Relaxed structures from a DFT study of these cases:
- MoO2Cl2 adsorbed on a full inhibitor layer of pivalic acid (bound by tBuCOOH + NH2* → C5H9O2* + NH3; 3.4 per nm²) on amorphous Si3N4 with 4.3 NH2 and 4.3 NH per nm²
- the reaction [C5H9O2]* + MoO2Cl2 → Cl* + [C5H9O2]MoO2Cl at a full inhibitor layer of pivalic acid (bound by tBuCOOH + NH2* → C5H9O2* + NH3; 3.4 per nm²) on amorphous Si3N4 with 4.3 NH2 and 4.3 NH per nm²
- the reaction N-H* + MoO2Cl2 → N-MoO2Cl* + HCl at a full inhibitor layer of pivalic acid (bound by tBuCOOH + NH2* → C5H9O2* + NH3; 3.4 per nm²) on amorphous Si3N4 with 4.3 NH2 and 4.3 NH per nm²
- MoO2Cl2 adsorbed on a full inhibitor layer of pivalic acid (bound by tBuCOOH + NH2* → C5H9O2* + NH3; 3.4 per nm²), less one molecule per cell, on amorphous Si3N4 with 4.3 NH2 and 4.3 NH per nm²
- the reaction N-H* + MoO2Cl2 → N-MoO2Cl* + HCl at a full inhibitor layer of pivalic acid (bound by tBuCOOH + NH2* → C5H9O2* + NH3; 3.4 per nm²), less one molecule per cell, on amorphous Si3N4 with 4.3 NH2 and 4.3 NH per nm²
- the reaction [C5H9O2]* + MoO2Cl2 → Cl* + [C5H9O2]MoO2Cl at a full inhibitor layer of pivalic acid (bound by tBuCOOH + NH2* → C5H9O2* + NH3; 3.4 per nm²), less one molecule per cell, on amorphous Si3N4 with 4.3 NH2 and 4.3 NH per nm²

They can include metastable forms and reference structures, such as a clean host or a free molecule. Learned potentials proposed many of the starting structures, and made any amorphous part.

A slab (C15Cl2H49MoN43O8Si31), relaxed in r2SCAN+rVV10 with the first 39 atoms held:
149
Lattice="10.7284 0 0 0.5929 10.8538 0 0 0 25" pbc="T T F"
H 2.188 4.547 6
H 5.754 2.33 6.18
H 10.494 4.261 6.169
H 3.997 7.335 6.398
H 6.981 8.052 6.418
H 3.483 2.948 6.589
H 6.258 10.457 6.727
H 5.228 4.859 6.786
Si 1.007 4.577 6.898
H 1.956 8.568 7.009
H 10.335 1.802 7.179
N 3.734 6.919 7.282
Si 5.192 1.868 7.478
N 3.711 2.662 7.536
N 8.811 6.255 7.483
H 2.967 10.382 7.474
N 5.474 0.144 7.553
H 8.732 0.884 7.606
H 11.187 8.916 7.608
N 0.959 6.191 7.706
Si 7.428 7.49 7.714
N 8.138 0.096 7.828
Si 4.791 5.75 7.882
Si 2.231 7.385 7.867
N 10.335 8.554 8.019
N 1.193 3.546 8.275
Si 10.277 6.88 8.401
N 3.258 10.443 8.433
Si 10.619 2.415 8.501
N 6.178 6.616 8.522
Si 6.697 0.455 8.707
N 6.376 2.136 8.839
Si 2.889 3.427 8.774
Si 9.291 9.658 8.783
Si 8.696 4.95 8.914
N 7.897 8.588 8.904
N 9.094 3.269 8.985
N 3.942 4.813 9.137
N 2.371 7.853 9.543
Si 2.28 0.799 9.621
N 0.554 1.153 9.569
Si 3.492 9.261 9.635
Si 7.492 3.032 9.832
N 9.796 5.959 9.785
N 7.272 4.741 9.885
N 3.094 2.27 10.001
N 4.985 8.626 10.023
Si 6.643 8.911 10.045
Si 6.414 6.193 10.215
N 7.096 10.53 10.336
N 9.639 10.554 10.298
Si 3.922 5.09 10.83
N 3.455 10.566 10.807
Si 10.526 0.269 10.881
Si 1.961 7.071 11.105
N 7.053 7.567 11.091
N 5.003 6.288 11.235
N 2.292 5.34 11.284
Si 10.03 5.756 11.44
N 7.788 2.48 11.451
Si 8.417 10.36 11.496
Si 3.668 2.454 11.63
N 4.649 3.803 11.641
Si 4.69 7.935 11.635
N 0.976 9.682 11.557
N 11.104 7.059 11.746
N 10.507 4.112 11.828
N 3.028 7.994 12.142
N 4.753 1.281 12.237
Si 9.409 2.739 12.231
N 10.479 1.356 12.279
Si 1.437 4.239 12.341
N 8.963 8.885 12.317
Si 4.406 10.707 12.271
Si 10.635 8.595 12.395
N 8.714 6.009 12.523
Si 7.955 7.527 12.504
Si 6.459 1.793 12.599
N 2.199 2.699 12.555
H 4.941 4.13 12.559
N 5.285 9.259 12.601
Si 2.133 9.37 12.815
N 7.385 0.392 12.871
Si 1.283 1.378 13.192
N 2.934 10.833 13.291
H 9.089 5.856 13.459
H 5.563 9.134 13.567
N 0.841 8.847 13.827
H 8.06 10.787 13.767
N 8.967 3.119 13.915
H 8.583 4.063 13.853
O 1.294 4.875 13.908
N 6.329 2.806 13.985
O 7.135 7.6 13.991
H 5.37 2.934 14.304
O 3.491 5.113 14.276
H 9.824 3.215 14.463
H 0.893 8.183 14.581
C 2.358 5.124 14.704
O 0.771 1.609 14.8
O 9.052 7.187 15.073
C 7.854 7.395 15.121
Cl 4.932 0.003 15.489
H 4.015 0.981 15.538
O 2.849 1.984 15.477
Mo 7.526 2.514 15.605
H 5.242 8.376 15.629
O 8.14 0.94 15.722
C 1.727 1.573 15.745
H 5.256 6.613 15.671
H 2.749 7.458 15.811
H 10.56 5.32 15.96
H 1.091 10.055 16.034
H 0.984 7.351 16.109
C 1.997 5.423 16.16
C 5.577 7.513 16.199
H 2.836 9.902 16.335
O 8.59 3.599 16.373
H 0.586 3.776 16.352
C 1.964 6.947 16.37
C 7.085 7.499 16.423
C 0.634 4.85 16.526
H 7.57 9.655 16.452
C 1.89 10.267 16.744
H 4.057 5.296 16.848
H 9.949 1.201 16.866
H 3.2 3.768 16.896
H 6.997 5.386 16.962
C 1.365 0.92 17.064
Cl 5.781 2.776 17.073
C 3.093 4.837 17.051
C 7.607 8.782 17.1
H 5.072 7.544 17.167
C 7.44 6.313 17.324
H 8.518 6.174 17.397
H 2.118 7.158 17.431
H 8.645 8.638 17.407
C 10.734 1.366 17.598
H 0.435 5.019 17.588
H 1.69 9.735 17.676
H 3.432 0.83 17.778
H 10.734 2.414 17.896
H 7.001 8.988 17.985
C 2.453 1.182 18.103
H 2.834 5.02 18.097
H 2.532 2.245 18.337
H 7.041 6.506 18.323
H 10.501 0.766 18.481
H 2.188 0.654 19.02

A slab (C15ClH48MoN43O8Si31), relaxed in r2SCAN+rVV10 with the first 39 atoms held:
147
Lattice="10.7284 0 0 0.5929 10.8538 0 0 0 25" pbc="T T F"
H 2.188 4.547 6
H 5.754 2.33 6.18
H 10.494 4.261 6.169
H 3.997 7.335 6.398
H 6.981 8.052 6.418
H 3.483 2.948 6.589
H 6.258 10.457 6.727
H 5.228 4.859 6.786
Si 1.007 4.577 6.898
H 1.956 8.568 7.009
H 10.335 1.802 7.179
N 3.734 6.919 7.282
Si 5.192 1.868 7.478
N 3.711 2.662 7.536
N 8.811 6.255 7.483
H 2.967 10.382 7.474
N 5.474 0.144 7.553
H 8.732 0.884 7.606
H 11.187 8.916 7.608
N 0.959 6.191 7.706
Si 7.428 7.49 7.714
N 8.138 0.096 7.828
Si 4.791 5.75 7.882
Si 2.231 7.385 7.867
N 10.335 8.554 8.019
N 1.193 3.546 8.275
Si 10.277 6.88 8.401
N 3.258 10.443 8.433
Si 10.619 2.415 8.501
N 6.178 6.616 8.522
Si 6.697 0.455 8.707
N 6.376 2.136 8.839
Si 2.889 3.427 8.774
Si 9.291 9.658 8.783
Si 8.696 4.95 8.914
N 7.897 8.588 8.904
N 9.094 3.269 8.985
N 3.942 4.813 9.137
N 2.371 7.853 9.543
Si 2.277 0.798 9.617
N 0.555 1.157 9.572
Si 3.488 9.261 9.634
Si 7.49 3.034 9.839
N 9.793 5.961 9.794
N 7.272 4.744 9.886
N 3.103 2.262 9.988
N 4.98 8.622 10.018
Si 6.636 8.913 10.04
Si 6.41 6.193 10.215
N 7.095 10.531 10.335
N 9.642 10.564 10.29
Si 3.928 5.083 10.828
N 3.446 10.564 10.805
Si 10.526 0.274 10.887
Si 1.965 7.069 11.107
N 7.041 7.571 11.092
N 5.001 6.285 11.239
N 2.298 5.336 11.279
N 7.781 2.495 11.468
Si 10.032 5.761 11.454
Si 8.422 10.35 11.483
Si 3.672 2.449 11.613
N 4.671 3.788 11.618
Si 4.689 7.935 11.636
N 0.982 9.68 11.553
N 11.112 7.057 11.757
N 10.51 4.125 11.867
N 3.026 7.994 12.148
N 4.75 1.269 12.224
N 10.47 1.358 12.286
Si 9.406 2.748 12.26
Si 1.455 4.233 12.342
N 8.975 8.88 12.278
Si 4.39 10.706 12.266
Si 10.638 8.598 12.391
N 2.204 2.688 12.524
N 8.713 6.024 12.546
Si 7.957 7.54 12.495
Si 6.447 1.767 12.584
H 4.911 4.117 12.551
N 5.27 9.268 12.598
Si 2.129 9.375 12.827
N 7.343 0.346 12.864
Si 1.288 1.386 13.202
N 2.938 10.832 13.299
H 9.089 5.88 13.483
H 5.7 9.163 13.505
H 7.676 0.043 13.769
N 0.82 8.883 13.83
N 8.961 3.113 13.949
H 8.639 4.08 13.933
O 1.412 4.893 13.911
N 6.288 2.705 14.015
O 7.132 7.713 13.97
O 3.645 4.935 14.117
H 5.326 2.888 14.301
H 9.816 3.106 14.509
C 2.548 5.132 14.596
H 0.776 8.329 14.669
O 0.795 1.686 14.772
O 9.112 7.576 14.99
C 7.924 7.811 15.065
H 2.546 7.774 15.287
O 2.891 1.96 15.527
H 5.288 8.762 15.479
Mo 7.468 2.458 15.604
H 6.46 10.093 15.625
O 8.403 1.038 15.689
H 11.057 6.456 15.728
H 4.072 6.981 15.658
C 1.759 1.623 15.753
C 2.362 5.708 15.995
C 3.037 7.088 15.975
C 6.084 9.18 16.096
H 6.015 6.346 16.152
H 11.049 10.669 16.155
C 7.209 8.173 16.348
O 8.224 3.774 16.381
H 0.41 4.844 16.426
C 0.899 5.82 16.404
H 1.887 9.875 16.394
H 4.18 4.726 16.686
C 1.172 10.579 16.826
C 6.645 6.846 16.891
Cl 5.723 2.03 17.017
H 10.136 2.254 16.981
C 3.137 4.83 16.987
H 3.017 7.524 16.976
H 8.64 9.693 16.96
C 1.248 1.083 17.077
H 2.715 3.83 17.056
H 5.644 9.473 17.051
H 7.451 6.162 17.163
C 8.223 8.754 17.333
H 0.834 6.249 17.407
H 9.043 8.057 17.504
H 3.167 0.225 17.619
C 0.232 2.069 17.666
H 6.041 7.049 17.778
H 0.827 10.174 17.781
H 0.701 3.022 17.92
C 2.428 0.914 18.03
H 3.102 5.295 17.975
H 2.933 1.862 18.219
H 7.726 8.952 18.285
H 10.544 1.645 18.583
H 2.067 0.516 18.98

A slab (C15Cl2H49MoN43O8Si31), relaxed in r2SCAN+rVV10 with the first 39 atoms held:
149
Lattice="10.7284 0 0 0.5929 10.8538 0 0 0 25" pbc="T T F"
H 2.188 4.547 6
H 5.754 2.33 6.18
H 10.494 4.261 6.169
H 3.997 7.335 6.398
H 6.981 8.052 6.418
H 3.483 2.948 6.589
H 6.258 10.457 6.727
H 5.228 4.859 6.786
Si 1.007 4.577 6.898
H 1.956 8.568 7.009
H 10.335 1.802 7.179
N 3.734 6.919 7.282
Si 5.192 1.868 7.478
N 3.711 2.662 7.536
N 8.811 6.255 7.483
H 2.967 10.382 7.474
N 5.474 0.144 7.553
H 8.732 0.884 7.606
H 11.187 8.916 7.608
N 0.959 6.191 7.706
Si 7.428 7.49 7.714
N 8.138 0.096 7.828
Si 4.791 5.75 7.882
Si 2.231 7.385 7.867
N 10.335 8.554 8.019
N 1.193 3.546 8.275
Si 10.277 6.88 8.401
N 3.258 10.443 8.433
Si 10.619 2.415 8.501
N 6.178 6.616 8.522
Si 6.697 0.455 8.707
N 6.376 2.136 8.839
Si 2.889 3.427 8.774
Si 9.291 9.658 8.783
Si 8.696 4.95 8.914
N 7.897 8.588 8.904
N 9.094 3.269 8.985
N 3.942 4.813 9.137
N 2.371 7.853 9.543
Si 2.256 0.796 9.612
N 0.534 1.133 9.553
Si 3.483 9.263 9.634
Si 7.498 3.028 9.845
N 9.808 5.951 9.789
N 7.273 4.74 9.886
N 3.073 2.259 9.995
N 4.979 8.64 10.034
Si 6.639 8.917 10.038
Si 6.417 6.191 10.209
N 7.095 10.53 10.346
N 9.635 10.514 10.321
Si 3.931 5.091 10.825
N 3.415 10.563 10.807
Si 10.517 0.266 10.891
Si 1.96 7.073 11.105
N 7.057 7.574 11.072
N 5.009 6.291 11.236
N 2.304 5.347 11.283
N 7.804 2.47 11.462
Si 10.049 5.75 11.455
Si 8.408 10.345 11.521
Si 3.678 2.447 11.61
N 4.673 3.779 11.562
Si 4.684 7.937 11.637
N 0.953 9.682 11.607
N 11.103 7.068 11.745
N 10.549 4.13 11.871
N 4.747 1.262 12.234
N 3.023 7.99 12.153
N 10.502 1.365 12.256
Si 9.438 2.77 12.295
Si 4.378 10.709 12.252
Si 1.478 4.243 12.355
Si 10.621 8.58 12.428
N 8.934 8.857 12.379
H 5.013 4.057 12.479
N 8.738 6.016 12.523
Si 7.933 7.486 12.496
Si 6.458 1.789 12.568
N 2.231 2.696 12.57
N 5.272 9.275 12.603
Si 2.126 9.361 12.838
N 7.387 0.395 12.899
Si 1.293 1.379 13.188
H 8.596 5.33 13.258
N 2.938 10.82 13.31
H 5.465 9.138 13.587
H 8.034 10.765 13.787
N 6.204 2.845 13.873
N 9.023 3.226 13.902
O 1.474 4.924 13.928
N 0.842 8.813 13.869
O 3.714 4.976 14.032
H 6.838 3.591 14.111
H 5.297 2.925 14.307
Cl 6.804 7.324 14.281
H 9.794 3.624 14.423
H 8.566 2.535 14.482
C 2.638 5.167 14.557
H 0.915 8.128 14.605
O 0.731 1.648 14.744
H 5.715 0.441 15.342
H 2.799 7.798 15.332
O 8.626 9.766 15.638
H 4.298 6.931 15.687
H 0.504 6.486 15.788
C 1.483 1.55 15.857
O 2.681 1.706 15.86
O 8.813 5.56 16.008
C 2.536 5.713 15.977
C 3.262 7.065 15.995
H 5.222 9.153 16.139
H 0.673 10.143 16.119
H 9.411 1.325 16.207
H 6.912 1.271 16.333
C 6.005 0.667 16.369
H 0.599 4.883 16.489
C 1.097 5.853 16.451
H 4.337 4.656 16.565
C 7.932 9.445 16.557
H 5.2 1.26 16.806
H 10 2.842 16.919
H 2.854 3.765 16.915
C 3.305 4.755 16.898
C 9.981 1.754 17.031
H 3.247 7.467 17.011
C 1.16 10.479 17.036
C 0.662 1.161 17.082
H 2.153 10.027 17.091
O 8.163 8.245 17.205
C 5.51 9.416 17.159
C 6.799 10.245 17.176
O 6.444 5.876 17.278
Mo 8.05 6.376 17.264
H 1.08 6.285 17.455
H 4.704 10.021 17.582
H 5.597 8.498 17.741
H 3.31 5.161 17.912
H 0.573 10.129 17.891
H 9.463 1.526 17.966
H 2.413 1.248 18.363
C 1.385 1.61 18.35
H 1.409 2.699 18.427
C 7.186 10.575 18.626
H 7.518 0.299 18.665
H 5.798 0.324 19.07
H 0.863 1.219 19.226
Cl 9.011 5.698 19.196
H 7.311 9.672 19.224

A slab (C10ClH40N43O4Si31), relaxed in r2SCAN+rVV10 with the first 39 atoms held:
129
Lattice="10.7284 0 0 0.5929 10.8538 0 0 0 25" pbc="T T F"
H 2.188 4.547 6
H 5.754 2.33 6.18
H 10.494 4.261 6.169
H 3.997 7.335 6.398
H 6.981 8.052 6.418
H 3.483 2.948 6.589
H 6.258 10.457 6.727
H 5.228 4.859 6.786
Si 1.007 4.577 6.898
H 1.956 8.568 7.009
H 10.335 1.802 7.179
N 3.734 6.919 7.282
Si 5.192 1.868 7.478
N 3.711 2.662 7.536
N 8.811 6.255 7.483
H 2.967 10.382 7.474
N 5.474 0.144 7.553
H 8.732 0.884 7.606
H 11.187 8.916 7.608
N 0.959 6.191 7.706
Si 7.428 7.49 7.714
N 8.138 0.096 7.828
Si 4.791 5.75 7.882
Si 2.231 7.385 7.867
N 10.335 8.554 8.019
N 1.193 3.546 8.275
Si 10.277 6.88 8.401
N 3.258 10.443 8.433
Si 10.619 2.415 8.501
N 6.178 6.616 8.522
Si 6.697 0.455 8.707
N 6.376 2.136 8.839
Si 2.889 3.427 8.774
Si 9.291 9.658 8.783
Si 8.696 4.95 8.914
N 7.897 8.588 8.904
N 9.094 3.269 8.985
N 3.942 4.813 9.137
N 2.371 7.853 9.543
Si 2.262 0.797 9.612
N 0.54 1.141 9.556
Si 3.483 9.262 9.635
Si 7.497 3.028 9.848
N 9.806 5.954 9.787
N 7.273 4.74 9.889
N 3.082 2.26 9.992
N 4.979 8.64 10.034
Si 6.639 8.916 10.039
Si 6.416 6.193 10.214
N 7.093 10.531 10.34
N 9.634 10.536 10.313
Si 3.929 5.09 10.826
N 3.419 10.563 10.807
Si 10.52 0.275 10.889
Si 1.96 7.072 11.104
N 7.046 7.579 11.085
N 5.006 6.289 11.237
N 2.301 5.345 11.282
N 7.795 2.471 11.474
Si 10.044 5.751 11.451
Si 8.411 10.355 11.508
Si 3.675 2.446 11.611
N 4.665 3.785 11.586
Si 4.688 7.937 11.638
N 0.96 9.681 11.577
N 11.103 7.067 11.741
N 10.536 4.125 11.856
N 4.745 1.26 12.23
N 3.022 7.992 12.151
N 10.496 1.363 12.266
Si 9.431 2.77 12.3
Si 1.466 4.236 12.341
Si 4.379 10.706 12.255
Si 10.623 8.588 12.403
N 8.941 8.866 12.352
H 4.972 4.069 12.513
N 8.731 6.019 12.514
Si 7.935 7.498 12.508
Si 6.447 1.787 12.578
N 2.223 2.696 12.554
N 5.269 9.271 12.616
Si 2.123 9.371 12.822
N 7.39 0.397 12.899
Si 1.292 1.384 13.192
H 8.595 5.333 13.249
N 2.936 10.824 13.305
H 5.436 9.122 13.604
H 7.881 10.689 13.733
N 0.828 8.847 13.847
N 6.192 2.799 13.917
N 9.028 3.227 13.919
O 1.417 4.919 13.906
O 3.649 4.993 14.126
H 6.801 3.563 14.161
H 5.28 2.854 14.348
H 9.843 3.533 14.438
Cl 6.953 7.432 14.358
H 8.545 2.529 14.472
C 2.545 5.205 14.578
H 0.893 8.208 14.623
O 0.773 1.665 14.758
H 2.826 7.843 15.214
H 11.077 6.633 15.499
O 2.793 1.862 15.727
C 1.62 1.603 15.818
H 4.206 6.921 15.8
C 2.34 5.833 15.954
C 3.153 7.137 15.979
H 11.083 10.488 16.021
C 0.866 6.072 16.277
H 0.334 5.124 16.382
H 9.702 1.977 16.541
H 1.89 9.905 16.668
H 3.987 4.669 16.769
C 1.039 10.561 16.866
H 2.407 3.938 17.031
C 2.943 4.884 16.998
H 3.049 7.613 16.957
C 0.914 1.153 17.089
H 0.777 6.617 17.22
C 10.426 2.048 17.354
H 10.717 3.094 17.475
H 11.262 10.205 17.767
H 2.886 5.353 17.984
H 2.763 0.589 18.072
C 1.887 1.21 18.262
H 9.936 1.729 18.277
H 2.236 2.227 18.446
H 1.39 0.849 19.165
